Relaxed structures: Ge/Al0.875Ga0.125As0.8125Sb0.1875 on GaAs(110)

Each layer is strained to the substrate's lattice, and an alloy is one quasirandom cell.

Bulk Al0.875Ga0.125As0.8125Sb0.1875, strained in its (110) plane (14 Al, 13 As, 2 Ga and 3 Sb atoms), relaxed in r2SCAN+rVV10:
32
Lattice="7.9917 0 0 0 11.302 0 0 0 8.239" pbc="T T T"
Al 3.982 0.012 1.048
As 2.032 4.224 1.065
As 5.956 4.228 1.074
Al 0.002 5.582 1.127
Al 3.989 5.685 1.052
As 2.033 9.876 1.063
As 5.956 9.874 1.064
Al 0.01 11.209 1.126
Al 5.978 2.724 2.997
As 0.023 1.376 3.072
As 3.977 1.369 3.073
Al 2.023 2.811 3.083
As 0.014 7.091 3.064
As 3.982 7.073 3.072
Al 2.022 8.493 3.074
Al 5.968 8.47 3.09
Al 0.109 5.669 5.041
Al 7.987 11.236 5.049
Ga 3.995 0.035 5.133
As 2.045 4.218 5.11
Sb 5.966 4.222 5.122
Al 3.905 5.776 5.138
As 2.028 9.877 5.118
As 5.958 9.874 5.117
Sb 0.016 1.373 7.222
As 3.969 1.377 7.227
Al 2.091 2.925 7.209
Sb 0.01 7.071 7.223
As 3.978 7.076 7.233
Al 2.09 8.596 7.224
Al 5.894 8.573 7.21
Ga 5.904 2.838 7.304

A superlattice of the two layers (28 Al, 26 As, 4 Ga, 64 Ge and 6 Sb atoms), relaxed in r2SCAN:
128
Lattice="7.9917 0 0 0 11.302 0 0 0 32.4654" pbc="T T T"
Ge 2.032 4.267 0.965
Ge 5.954 4.273 1.018
Ge 3.987 5.726 1.047
Ge 2.031 9.926 1.005
Ge 5.956 9.923 0.969
Ge 3.988 0.067 1.065
Ge 0.002 5.612 1.112
Ge 0.002 11.256 1.142
Ge 3.995 1.52 3.027
Ge 7.989 1.508 3.026
Ge 2.003 2.922 3.01
Ge 5.985 2.922 3.047
Ge 7.986 7.147 3.02
Ge 3.998 7.16 3.027
Ge 2.003 8.555 3.021
Ge 5.986 8.568 3.007
Ge 0 0.094 5.025
Ge 3.993 0.072 5.006
Ge 1.989 4.322 5.02
Ge 6 4.324 5.043
Ge 3.995 5.724 5.012
Ge 7.99 5.745 5.028
Ge 1.989 9.968 5.021
Ge 6 9.972 5.016
Ge 0 1.497 7.026
Ge 3.994 1.493 7.007
Ge 1.997 2.911 7.023
Ge 5.993 2.907 7.033
Ge 3.995 7.148 7.009
Ge 0 7.152 7.025
Ge 1.997 8.564 7.025
Ge 5.993 8.564 7.022
Ge 0.001 0.082 9.019
Ge 3.995 0.086 9.013
Ge 1.999 4.321 9.028
Ge 5.992 4.321 9.029
Ge -0.001 5.734 9.018
Ge 3.996 5.738 9.013
Ge 1.999 9.973 9.027
Ge 5.992 9.973 9.028
Ge 0.001 1.491 11.015
Ge 3.995 1.49 11.016
Ge 1.999 2.907 11.033
Ge 5.993 2.903 11.024
Ge 0.001 7.147 11.013
Ge 3.995 7.145 11.016
Ge 1.999 8.56 11.028
Ge 5.993 8.56 11.033
Ge 0.002 0.091 13.017
Ge 3.995 0.092 13.025
Ge 1.999 4.329 13.034
Ge 5.994 4.331 13.011
Ge -0.001 5.742 13.01
Ge 3.998 5.742 13.019
Ge 1.999 9.975 13.03
Ge 5.994 9.979 13.037
Ge 1.997 2.841 14.987
Ge 5.995 2.85 14.956
Ge 1.999 8.471 14.969
Ge 5.996 8.485 14.987
Ge 4.001 1.437 15.067
Ge 7.987 1.436 15.052
Ge 4.001 7.069 15.07
Ge 7.989 7.069 15.055
As 5.998 4.168 17.035
Al 0.002 5.607 17.032
Al 3.994 5.593 17.047
As 1.995 9.826 17.022
Al 0.007 11.247 17.004
Al 3.992 11.231 17.018
As 1.995 4.172 17.072
As 5.999 9.822 17.064
Al 5.986 2.628 18.947
As 0.027 1.285 19.045
As 0.018 7.016 19.041
Al 2.012 8.426 19.04
As 3.974 1.279 19.051
Al 2.013 2.724 19.066
As 3.978 7.004 19.057
Al 5.979 8.389 19.073
Al 0.111 5.58 21.002
Al 7.988 11.147 21.016
As 2.053 4.144 21.078
Sb 5.961 4.144 21.064
Al 3.906 5.709 21.117
As 2.034 9.802 21.084
As 5.954 9.799 21.088
Ga 3.996 11.268 21.114
Sb 0.018 1.294 23.183
As 3.97 1.304 23.201
Al 2.09 2.847 23.169
Sb 0.009 6.986 23.183
As 3.979 6.999 23.207
Al 2.088 8.512 23.181
Al 5.896 8.492 23.17
Ga 5.905 2.762 23.254
Al 3.984 11.233 25.248
As 2.032 4.148 25.252
As 5.958 4.15 25.263
Al 0.003 5.502 25.328
Al 3.99 5.604 25.254
As 2.032 9.798 25.252
As 5.96 9.798 25.251
Al 0.011 11.132 25.328
Al 5.979 2.648 27.186
As 0.022 1.299 27.274
As 3.978 1.294 27.267
Al 2.022 2.729 27.257
As 0.013 7.009 27.266
As 3.983 6.994 27.269
Al 2.021 8.408 27.253
Al 5.97 8.388 27.262
Al 0.108 5.58 29.241
Al 7.986 11.151 29.248
As 2.044 4.137 29.268
Sb 5.97 4.129 29.321
Al 3.909 5.682 29.326
As 2.026 9.798 29.282
As 5.961 9.793 29.272
Ga 3.997 11.25 29.32
Sb 0.008 1.339 31.408
As 3.977 1.332 31.397
Al 2.098 2.889 31.387
Sb 0.013 7.047 31.4
As 3.972 7.039 31.393
Al 5.884 8.546 31.387
Al 2.098 8.584 31.419
Ga 5.893 2.81 31.553
